Relaxed structures: Pm-3n Mo3Ga(110) on Pbam Pb3O4(100)

2 cells of Mo3Ga(110) on 2 of Pb3O4(100), with [1-10] along [001]; the film is strained by +0.1% and −1.5% in the plane and +0.8% along its normal. The learned potential PET-MAD placed the film on the substrate, for up to three pairs of terminations. DFT then relaxed up to 6 Å on each side of the interface, with the rest of the substrate held and the rest of the film rigid, and the same atoms of each slab alone.

The interface (16 Ga, 48 Mo, 56 O and 42 Pb atoms), relaxed in r2SCAN+rVV10:
162
Lattice="6.878 0 0 0 9.8833 0 0 0 51.2" pbc="T T F"
O 1.724 1.006 6.646
O 5.163 1.006 6.646
O 0.002 8.006 6.677
O 3.441 8.006 6.677
Pb 0.003 0.054 7.562
Pb 3.442 0.054 7.562
Pb 1.721 3.101 7.696
Pb 5.16 3.101 7.696
Pb 1.721 6.942 7.657
Pb 5.16 6.942 7.657
O 0.003 1.98 8.697
O 3.442 1.98 8.697
O 1.72 8.987 8.74
O 5.159 8.987 8.74
O 1.72 4.048 9.939
O 5.159 4.048 9.939
O 3.436 6.847 10.026
O 6.875 6.847 10.026
Pb 1.723 1.833 11.022
Pb 5.162 1.833 11.022
Pb 0 4.949 11.054
Pb 3.439 4.949 11.054
Pb 1.717 8.053 11.057
Pb 5.156 8.053 11.057
O 0 3.029 12.056
O 3.439 3.029 12.056
O 1.72 5.833 12.153
O 5.159 5.833 12.153
O 1.72 0.891 13.342
O 5.159 0.891 13.342
O 0 7.971 13.439
O 3.439 7.971 13.439
Pb 0 0 14.449
Pb 3.439 0 14.449
Pb 1.72 3.094 14.397
Pb 5.159 3.094 14.397
Pb 1.72 6.789 14.502
Pb 5.159 6.789 14.502
O 0 1.912 15.46
O 3.439 1.912 15.46
O 1.72 8.992 15.557
O 5.159 8.992 15.557
O 1.72 4.051 16.746
O 5.159 4.051 16.746
O 0 6.854 16.843
O 3.439 6.854 16.843
Pb 1.72 1.848 17.801
Pb 5.159 1.848 17.801
Pb 0 4.942 17.853
Pb 3.439 4.942 17.853
Pb 1.72 8.036 17.906
Pb 5.159 8.036 17.906
O 0 3.029 18.864
O 3.439 3.029 18.864
O 1.72 5.833 18.961
O 5.159 5.833 18.961
O 1.72 0.891 20.15
O 5.159 0.891 20.15
O 0 7.971 20.247
O 3.439 7.971 20.247
Pb 1.72 3.094 21.205
Pb 5.159 3.094 21.205
Pb 0 0 21.257
Pb 3.439 0 21.257
Pb 1.72 6.789 21.31
Pb 5.159 6.789 21.31
O 0 1.912 22.268
O 3.439 1.912 22.268
O 1.72 8.992 22.365
O 5.159 8.992 22.365
O 1.72 4.051 23.554
O 5.159 4.051 23.554
O 0 6.854 23.651
O 3.439 6.854 23.651
Pb 5.144 1.823 24.325
Pb 3.41 4.893 24.621
Pb 1.718 8.039 24.621
Pb 0.027 4.893 24.663
Pb 5.161 7.984 24.727
Pb 1.686 1.687 25.317
O 3.535 2.974 25.733
O 6.716 2.988 25.828
O 1.754 5.84 25.81
O 5.131 5.808 25.758
O 5.132 0.859 27.305
O 1.751 0.829 27.367
O 6.875 7.879 27.355
Pb 5.092 3.071 27.503
O 3.455 7.991 27.459
Pb 1.752 6.585 27.945
Pb 5.14 6.579 28.068
Pb 6.866 9.862 28.495
Pb 3.426 0.066 28.597
O 5.404 2.522 30.107
Pb 0.529 4.194 30.132
O 5.518 7.856 30.094
O 1.488 1.253 30.989
O 1.584 6.414 30.958
Mo 6.428 1.546 31.526
Mo 6.513 6.8 31.507
Mo 4.54 3.607 31.574
Mo 4.595 8.729 31.594
Mo 2.144 2.648 32.435
Mo 2.143 0.151 32.529
Mo 2.18 5.137 32.499
Mo 2.171 7.634 32.511
Mo 6.369 3.909 33.136
Mo 4.652 1.4 33.234
Mo 4.695 6.331 33.184
Mo 6.393 8.84 33.222
Ga 0.374 6.358 34.148
Ga 0.363 1.438 34.163
Ga 3.852 3.874 34.2
Ga 3.871 8.814 34.226
Mo 2.957 1.414 35.041
Mo 1.262 3.901 34.997
Mo 2.978 6.347 35.024
Mo 1.262 8.839 35.044
Mo 5.563 0.183 35.925
Mo 5.553 2.649 35.907
Mo 5.563 5.124 35.892
Mo 5.561 7.591 35.918
Mo 1.258 1.421 36.784
Mo 2.955 3.884 36.786
Mo 1.263 6.356 36.77
Mo 2.965 8.824 36.795
Ga 3.835 1.415 37.658
Ga 0.395 3.884 37.659
Ga 3.835 6.357 37.658
Ga 0.395 8.825 37.659
Mo 6.417 1.414 38.538
Mo 4.69 3.886 38.54
Mo 6.417 6.356 38.538
Mo 4.69 8.828 38.54
Mo 2.115 0.178 39.417
Mo 2.117 2.649 39.417
Mo 2.115 5.12 39.417
Mo 2.117 7.591 39.417
Mo 4.697 1.415 40.29
Mo 6.411 3.888 40.289
Mo 4.697 6.356 40.29
Mo 6.411 8.83 40.289
Ga 0.396 1.416 41.144
Ga 3.836 3.886 41.145
Ga 0.396 6.358 41.144
Ga 3.836 8.828 41.145
Mo 2.911 1.415 42.048
Mo 1.319 3.885 42.047
Mo 2.911 6.356 42.048
Mo 1.319 8.827 42.047
Mo 5.555 0.177 42.846
Mo 5.554 2.65 42.846
Mo 5.555 5.119 42.846
Mo 5.554 7.591 42.846
Mo 1.154 1.409 43.767
Mo 3.079 3.888 43.767
Mo 1.154 6.351 43.767
Mo 3.079 8.83 43.767
Ga 3.813 1.415 44.56
Ga 0.42 3.88 44.559
Ga 3.813 6.357 44.56
Ga 0.42 8.821 44.559

The strained slab of Pm-3n Mo3Ga(110) alone (16 Ga and 48 Mo atoms), relaxed in r2SCAN+rVV10:
64
Lattice="6.878 0 0 0 9.8833 0 0 0 26.88" pbc="T T F"
Mo 6.499 1.476 6.955
Mo 4.577 3.938 6.957
Mo 6.503 6.413 6.957
Mo 4.579 8.877 6.955
Mo 2.099 0.235 7.879
Mo 2.104 2.707 7.879
Mo 2.1 5.176 7.88
Mo 2.095 7.646 7.879
Mo 4.7 1.47 8.492
Mo 6.38 3.942 8.497
Mo 4.699 6.412 8.496
Mo 6.378 8.883 8.492
Ga 0.353 1.47 9.54
Ga 3.848 3.94 9.542
Ga 0.352 6.413 9.542
Ga 3.846 8.883 9.54
Mo 2.973 1.47 10.362
Mo 1.226 3.942 10.361
Mo 2.974 6.411 10.361
Mo 1.227 8.883 10.362
Mo 5.539 0.235 11.26
Mo 5.54 2.705 11.26
Mo 5.539 5.176 11.261
Mo 5.538 7.648 11.259
Mo 1.254 1.469 12.124
Mo 2.947 3.941 12.124
Mo 1.254 6.411 12.124
Mo 2.946 8.883 12.124
Ga 3.82 1.471 12.998
Ga 0.38 3.94 12.999
Ga 3.82 6.413 12.998
Ga 0.38 8.881 12.999
Mo 6.402 1.47 13.879
Mo 4.675 3.942 13.88
Mo 6.402 6.412 13.879
Mo 4.675 8.884 13.88
Mo 2.1 0.234 14.757
Mo 2.102 2.705 14.757
Mo 2.1 5.176 14.757
Mo 2.102 7.647 14.757
Mo 4.682 1.471 15.63
Mo 6.396 3.944 15.63
Mo 4.682 6.412 15.63
Mo 6.396 8.886 15.63
Ga 0.381 1.472 16.485
Ga 3.821 3.942 16.486
Ga 0.381 6.414 16.485
Ga 3.821 8.884 16.486
Mo 2.896 1.47 17.388
Mo 1.305 3.941 17.387
Mo 2.896 6.412 17.388
Mo 1.305 8.883 17.387
Mo 5.54 0.233 18.186
Mo 5.539 2.706 18.186
Mo 5.54 5.175 18.186
Mo 5.539 7.647 18.186
Mo 1.139 1.465 19.107
Mo 3.064 3.944 19.107
Mo 1.139 6.407 19.107
Mo 3.064 8.886 19.107
Ga 3.798 1.471 19.9
Ga 0.405 3.936 19.9
Ga 3.798 6.413 19.9
Ga 0.405 8.877 19.9

The interface (16 Ga, 48 Mo, 56 O and 42 Pb atoms), relaxed in r2SCAN+rVV10:
162
Lattice="6.878 0 0 0 9.8833 0 0 0 51.2" pbc="T T F"
O 1.724 1.006 6.616
O 5.163 1.006 6.616
O 0.002 8.006 6.647
O 3.441 8.006 6.647
Pb 0.003 0.054 7.533
Pb 3.442 0.054 7.533
Pb 1.721 6.942 7.627
Pb 5.16 6.942 7.627
Pb 1.721 3.101 7.666
Pb 5.16 3.101 7.666
O 0.003 1.98 8.667
O 3.442 1.98 8.667
O 1.72 8.987 8.71
O 5.159 8.987 8.71
O 1.72 4.048 9.909
O 5.159 4.048 9.909
O 3.436 6.847 9.996
O 6.875 6.847 9.996
Pb 1.723 1.833 10.992
Pb 5.162 1.833 10.992
Pb 0 4.949 11.024
Pb 3.439 4.949 11.024
Pb 1.717 8.053 11.027
Pb 5.156 8.053 11.027
O 0 3.029 12.026
O 3.439 3.029 12.026
O 1.72 5.833 12.123
O 5.159 5.833 12.123
O 1.72 0.891 13.312
O 5.159 0.891 13.312
O 0 7.971 13.409
O 3.439 7.971 13.409
Pb 0 0 14.419
Pb 3.439 0 14.419
Pb 1.72 3.094 14.367
Pb 5.159 3.094 14.367
Pb 1.72 6.789 14.472
Pb 5.159 6.789 14.472
O 0 1.912 15.43
O 3.439 1.912 15.43
O 1.72 8.992 15.527
O 5.159 8.992 15.527
O 1.72 4.051 16.716
O 5.159 4.051 16.716
O 0 6.854 16.813
O 3.439 6.854 16.813
Pb 1.72 1.848 17.771
Pb 5.159 1.848 17.771
Pb 0 4.942 17.823
Pb 3.439 4.942 17.823
Pb 1.72 8.036 17.876
Pb 5.159 8.036 17.876
O 0 3.029 18.834
O 3.439 3.029 18.834
O 1.72 5.833 18.931
O 5.159 5.833 18.931
O 1.72 0.891 20.12
O 5.159 0.891 20.12
O 0 7.971 20.217
O 3.439 7.971 20.217
Pb 0 0 21.227
Pb 3.439 0 21.227
Pb 1.72 3.094 21.175
Pb 5.159 3.094 21.175
Pb 1.72 6.789 21.28
Pb 5.159 6.789 21.28
O 0 1.912 22.238
O 3.439 1.912 22.238
O 1.72 8.992 22.335
O 5.159 8.992 22.335
O 1.72 4.051 23.524
O 5.159 4.051 23.524
O 0 6.854 23.621
O 3.439 6.854 23.621
Pb 5.154 1.849 24.339
Pb 0.03 4.91 24.586
Pb 3.415 4.917 24.634
Pb 1.711 8.026 24.638
Pb 5.151 8.039 24.635
Pb 1.725 1.75 25.043
O 6.774 2.97 25.672
O 1.694 5.828 25.761
O 5.215 5.76 25.802
O 3.536 3.001 25.869
O 3.545 7.849 27.099
O 0.076 7.986 27.132
O 5.163 0.975 27.269
O 1.617 1.183 27.305
Pb 5.18 3.133 27.528
Pb 1.773 6.687 27.925
Pb 5.287 6.652 27.876
Pb 1.647 3.308 28.197
Pb 3.372 9.861 28.256
Pb 6.822 9.871 28.562
O 3.399 3.213 29.625
O 0.604 2.189 29.765
O 1.767 8.224 30.073
O 4.517 8.272 30.539
Ga 3.816 6.522 30.676
Ga 3.902 1.771 30.792
Mo 3.202 4.237 31.501
Mo 1.065 7.173 31.548
Mo 2.93 9.309 31.528
Mo 0.876 1.849 31.554
Mo 5.449 8.039 32.392
Mo 5.476 0.718 32.575
Mo 5.455 3.158 32.609
Mo 5.484 5.596 32.585
Mo 1.164 4.39 33.143
Mo 2.79 1.909 33.233
Mo 2.798 6.824 33.232
Mo 1.112 9.34 33.252
Ga 3.7 9.299 34.14
Ga 0.316 1.926 34.245
Ga 3.665 4.377 34.196
Ga 0.302 6.86 34.203
Mo 4.558 1.892 35.042
Mo 6.319 4.393 35.047
Mo 4.582 6.849 35.047
Mo 6.287 9.318 35.054
Mo 2.005 0.666 35.929
Mo 2 3.144 35.945
Mo 1.993 5.622 35.937
Mo 2.012 8.085 35.933
Mo 6.294 1.908 36.798
Mo 4.573 4.374 36.798
Mo 6.294 6.85 36.798
Mo 4.573 9.315 36.798
Ga 3.714 1.904 37.68
Ga 0.276 4.378 37.679
Ga 3.714 6.846 37.68
Ga 0.276 9.319 37.679
Mo 1.131 1.907 38.561
Mo 2.858 4.376 38.559
Mo 1.131 6.848 38.561
Mo 2.858 9.318 38.559
Mo 5.426 0.672 39.423
Mo 5.425 3.138 39.423
Mo 5.426 5.613 39.423
Mo 5.425 8.08 39.423
Mo 2.866 1.909 40.323
Mo 1.138 4.377 40.291
Mo 2.866 6.85 40.323
Mo 1.138 9.319 40.291
Ga 0.25 1.907 41.138
Ga 3.705 4.379 41.15
Ga 0.25 6.848 41.138
Ga 3.705 9.32 41.15
Mo 6.225 4.375 42.066
Mo 6.225 9.317 42.066
Mo 4.598 1.905 42.193
Mo 4.598 6.847 42.193
Mo 1.951 0.653 42.827
Mo 1.957 3.158 42.826
Mo 1.951 5.595 42.827
Mo 1.957 8.1 42.826
Mo 6.458 1.897 43.746
Mo 4.518 4.368 43.708
Mo 6.458 6.839 43.746
Mo 4.518 9.309 43.708
Ga 0.241 4.367 44.615
Ga 0.241 9.309 44.615

The strained slab of Pm-3n Mo3Ga(110) alone (16 Ga and 48 Mo atoms), relaxed in r2SCAN+rVV10:
64
Lattice="6.878 0 0 0 9.8833 0 0 0 26.88" pbc="T T F"
Ga 3.696 1.921 6.516
Ga 3.696 6.863 6.516
Mo 2.982 4.392 7.333
Mo 2.982 9.334 7.333
Mo 1.121 1.917 7.369
Mo 1.121 6.859 7.369
Mo 5.386 0.71 8.279
Mo 5.386 3.13 8.28
Mo 5.386 5.652 8.279
Mo 5.386 8.072 8.28
Mo 1.142 4.391 8.902
Mo 1.142 9.332 8.902
Mo 2.789 1.919 9.054
Mo 2.789 6.861 9.054
Ga 0.268 1.92 9.953
Ga 3.674 4.391 9.958
Ga 0.268 6.862 9.953
Ga 3.674 9.332 9.958
Mo 4.568 1.92 10.831
Mo 6.302 4.391 10.801
Mo 4.568 6.862 10.831
Mo 6.302 9.333 10.801
Mo 1.989 0.686 11.691
Mo 1.99 3.154 11.692
Mo 1.989 5.628 11.691
Mo 1.99 8.095 11.692
Mo 6.296 1.923 12.559
Mo 4.575 4.388 12.559
Mo 6.296 6.864 12.559
Mo 4.575 9.33 12.559
Ga 3.716 1.919 13.441
Ga 0.278 4.392 13.439
Ga 3.716 6.86 13.441
Ga 0.278 9.334 13.439
Mo 1.133 1.921 14.321
Mo 2.86 4.391 14.32
Mo 1.133 6.863 14.321
Mo 2.86 9.332 14.32
Mo 5.428 0.686 15.184
Mo 5.427 3.153 15.183
Mo 5.428 5.628 15.184
Mo 5.427 8.094 15.183
Mo 2.868 1.923 16.083
Mo 1.14 4.392 16.051
Mo 2.868 6.865 16.083
Mo 1.14 9.333 16.051
Ga 0.252 1.921 16.899
Ga 3.707 4.393 16.91
Ga 0.252 6.863 16.899
Ga 3.707 9.335 16.91
Mo 6.227 4.39 17.826
Mo 6.227 9.332 17.826
Mo 4.6 1.92 17.953
Mo 4.6 6.861 17.953
Mo 1.953 0.668 18.588
Mo 1.959 3.173 18.587
Mo 1.953 5.609 18.588
Mo 1.959 8.114 18.587
Mo 6.46 1.911 19.507
Mo 4.52 4.382 19.469
Mo 6.46 6.853 19.507
Mo 4.52 9.324 19.469
Ga 0.243 4.382 20.376
Ga 0.243 9.323 20.376

The interface (16 Ga, 48 Mo, 56 O and 42 Pb atoms), relaxed in r2SCAN+rVV10:
162
Lattice="6.878 0 0 0 9.8833 0 0 0 51.2" pbc="T T F"
O 1.724 1.006 6.847
O 5.163 1.006 6.847
O 0.002 8.006 6.878
O 3.441 8.006 6.878
Pb 0.003 0.054 7.763
Pb 3.442 0.054 7.763
Pb 1.721 3.101 7.897
Pb 5.16 3.101 7.897
Pb 1.721 6.942 7.858
Pb 5.16 6.942 7.858
O 0.003 1.98 8.898
O 3.442 1.98 8.898
O 1.72 8.987 8.941
O 5.159 8.987 8.941
O 1.72 4.048 10.14
O 5.159 4.048 10.14
O 3.436 6.847 10.227
O 6.875 6.847 10.227
Pb 1.723 1.833 11.223
Pb 5.162 1.833 11.223
Pb 0 4.949 11.255
Pb 3.439 4.949 11.255
Pb 1.717 8.053 11.258
Pb 5.156 8.053 11.258
O 0 3.029 12.257
O 3.439 3.029 12.257
O 1.72 5.833 12.354
O 5.159 5.833 12.354
O 1.72 0.891 13.543
O 5.159 0.891 13.543
O 0 7.971 13.64
O 3.439 7.971 13.64
Pb 1.72 3.094 14.598
Pb 5.159 3.094 14.598
Pb 0 0 14.65
Pb 3.439 0 14.65
Pb 1.72 6.789 14.703
Pb 5.159 6.789 14.703
O 0 1.912 15.661
O 3.439 1.912 15.661
O 1.72 8.992 15.758
O 5.159 8.992 15.758
O 1.72 4.051 16.947
O 5.159 4.051 16.947
O 0 6.854 17.044
O 3.439 6.854 17.044
Pb 1.72 1.848 18.002
Pb 5.159 1.848 18.002
Pb 0 4.942 18.054
Pb 3.439 4.942 18.054
Pb 1.72 8.036 18.107
Pb 5.159 8.036 18.107
O 0 3.029 19.065
O 3.439 3.029 19.065
O 1.72 5.833 19.162
O 5.159 5.833 19.162
O 1.72 0.891 20.351
O 5.159 0.891 20.351
O 0 7.971 20.448
O 3.439 7.971 20.448
Pb 1.72 3.094 21.406
Pb 5.159 3.094 21.406
Pb 0 0 21.458
Pb 3.439 0 21.458
Pb 1.72 6.789 21.511
Pb 5.159 6.789 21.511
O 0 1.912 22.469
O 3.439 1.912 22.469
O 1.72 8.992 22.566
O 5.159 8.992 22.566
O 1.72 4.051 23.755
O 5.159 4.051 23.755
O 0 6.854 23.852
O 3.439 6.854 23.852
Pb 1.685 1.879 24.646
Pb 3.452 4.926 24.785
Pb 5.167 8.037 24.841
Pb 6.869 4.907 24.852
Pb 1.725 7.976 24.964
Pb 5.167 1.797 25.516
O 3.319 3.053 25.839
O 0.116 3.03 25.937
O 1.739 5.809 25.948
O 5.138 5.758 25.967
O 6.835 7.671 27.435
O 3.457 7.789 27.401
O 2.288 0.906 27.693
O 4.965 1.989 27.807
Pb 2.951 2.948 28.127
Pb 5.111 6.457 28.116
Pb 0.238 9.882 28.236
Pb 1.713 6.567 28.317
Pb 6.375 3.459 28.717
Pb 3.722 9.549 28.867
O 1.695 8.662 29.485
O 0.86 2.56 30.33
O 4.856 3.183 30.395
O 6.562 0.158 30.683
Ga 1.268 8.827 31.3
Ga 4.205 1.699 31.42
Ga 1.174 4.091 31.438
Ga 4.553 6.674 31.426
Mo 0.403 1.516 32.082
Mo 5.141 4.152 32.144
Mo 5.403 9.13 32.131
Mo 0.247 6.471 32.195
Mo 2.743 0.403 33.119
Mo 2.835 5.33 33.115
Mo 2.822 7.793 33.162
Mo 2.769 2.889 33.29
Mo 5.43 1.643 33.856
Mo 0.141 4.076 33.887
Mo 0.182 9.027 33.898
Mo 5.422 6.586 33.951
Ga 1.033 1.603 34.843
Ga 1.075 6.545 34.827
Ga 4.528 9.073 34.807
Ga 4.538 4.127 34.86
Mo 3.662 1.632 35.697
Mo 1.924 4.102 35.7
Mo 3.648 6.593 35.71
Mo 1.946 9.03 35.707
Mo 6.226 0.389 36.568
Mo 6.234 2.869 36.562
Mo 6.236 5.345 36.573
Mo 6.232 7.811 36.566
Mo 1.931 1.631 37.447
Mo 3.651 4.107 37.446
Mo 1.931 6.572 37.447
Mo 3.651 9.049 37.446
Ga 4.511 1.635 38.327
Ga 1.071 4.103 38.328
Ga 4.511 6.577 38.327
Ga 1.071 9.045 38.328
Mo 0.215 1.633 39.207
Mo 5.366 4.105 39.209
Mo 0.215 6.575 39.207
Mo 5.366 9.047 39.209
Mo 2.792 0.395 40.072
Mo 2.791 2.866 40.074
Mo 2.792 5.337 40.072
Mo 2.791 7.808 40.074
Mo 5.36 1.633 40.946
Mo 0.221 4.107 40.944
Mo 5.36 6.575 40.946
Mo 0.221 9.048 40.944
Ga 1.084 1.636 41.779
Ga 4.499 4.106 41.783
Ga 1.084 6.578 41.779
Ga 4.499 9.047 41.783
Mo 3.616 1.635 42.837
Mo 1.964 4.11 42.837
Mo 3.616 6.577 42.837
Mo 1.964 9.052 42.837
Mo 6.192 0.442 43.449
Mo 6.269 2.908 43.449
Mo 6.192 5.383 43.449
Mo 6.269 7.85 43.449
Mo 1.777 1.41 44.325
Mo 3.793 3.854 44.326
Mo 1.777 6.352 44.325
Mo 3.793 8.795 44.326

The strained slab of Pm-3n Mo3Ga(110) alone (16 Ga and 48 Mo atoms), relaxed in r2SCAN+rVV10:
64
Lattice="6.878 0 0 0 9.8833 0 0 0 25.92" pbc="T T F"
Ga 4.55 1.614 6.517
Ga 1.026 4.085 6.518
Ga 4.55 6.556 6.517
Ga 1.026 9.027 6.518
Mo 0.28 1.615 7.27
Mo 5.297 4.085 7.27
Mo 0.28 6.557 7.27
Mo 5.297 9.027 7.27
Mo 2.789 0.38 8.194
Mo 2.788 2.851 8.194
Mo 2.789 5.322 8.194
Mo 2.788 7.792 8.194
Mo 5.436 1.617 9.018
Mo 0.14 4.088 9.018
Mo 5.436 6.559 9.018
Mo 0.14 9.029 9.018
Ga 1.074 1.616 9.915
Ga 4.502 4.087 9.915
Ga 1.074 6.558 9.915
Ga 4.502 9.029 9.915
Mo 3.648 1.617 10.779
Mo 1.928 4.088 10.78
Mo 3.648 6.559 10.779
Mo 1.928 9.029 10.78
Mo 6.227 0.384 11.648
Mo 6.228 2.854 11.647
Mo 6.227 5.326 11.648
Mo 6.228 7.796 11.647
Mo 1.928 1.616 12.528
Mo 3.648 4.092 12.527
Mo 1.928 6.558 12.528
Mo 3.648 9.034 12.527
Ga 4.508 1.62 13.408
Ga 1.068 4.088 13.409
Ga 4.508 6.562 13.408
Ga 1.068 9.03 13.409
Mo 0.212 1.619 14.289
Mo 5.363 4.091 14.29
Mo 0.212 6.56 14.289
Mo 5.363 9.032 14.29
Mo 2.789 0.381 15.153
Mo 2.789 2.852 15.155
Mo 2.789 5.322 15.153
Mo 2.789 7.793 15.155
Mo 5.357 1.619 16.027
Mo 0.218 4.092 16.026
Mo 5.357 6.56 16.027
Mo 0.218 9.034 16.026
Ga 1.082 1.622 16.86
Ga 4.496 4.091 16.864
Ga 1.082 6.563 16.86
Ga 4.496 9.033 16.864
Mo 3.614 1.62 17.918
Mo 1.961 4.095 17.918
Mo 3.614 6.562 17.918
Mo 1.961 9.037 17.918
Mo 6.189 0.427 18.53
Mo 6.267 2.893 18.53
Mo 6.189 5.368 18.53
Mo 6.267 7.835 18.53
Mo 1.775 1.396 19.406
Mo 3.791 3.839 19.407
Mo 1.775 6.337 19.406
Mo 3.791 8.781 19.407
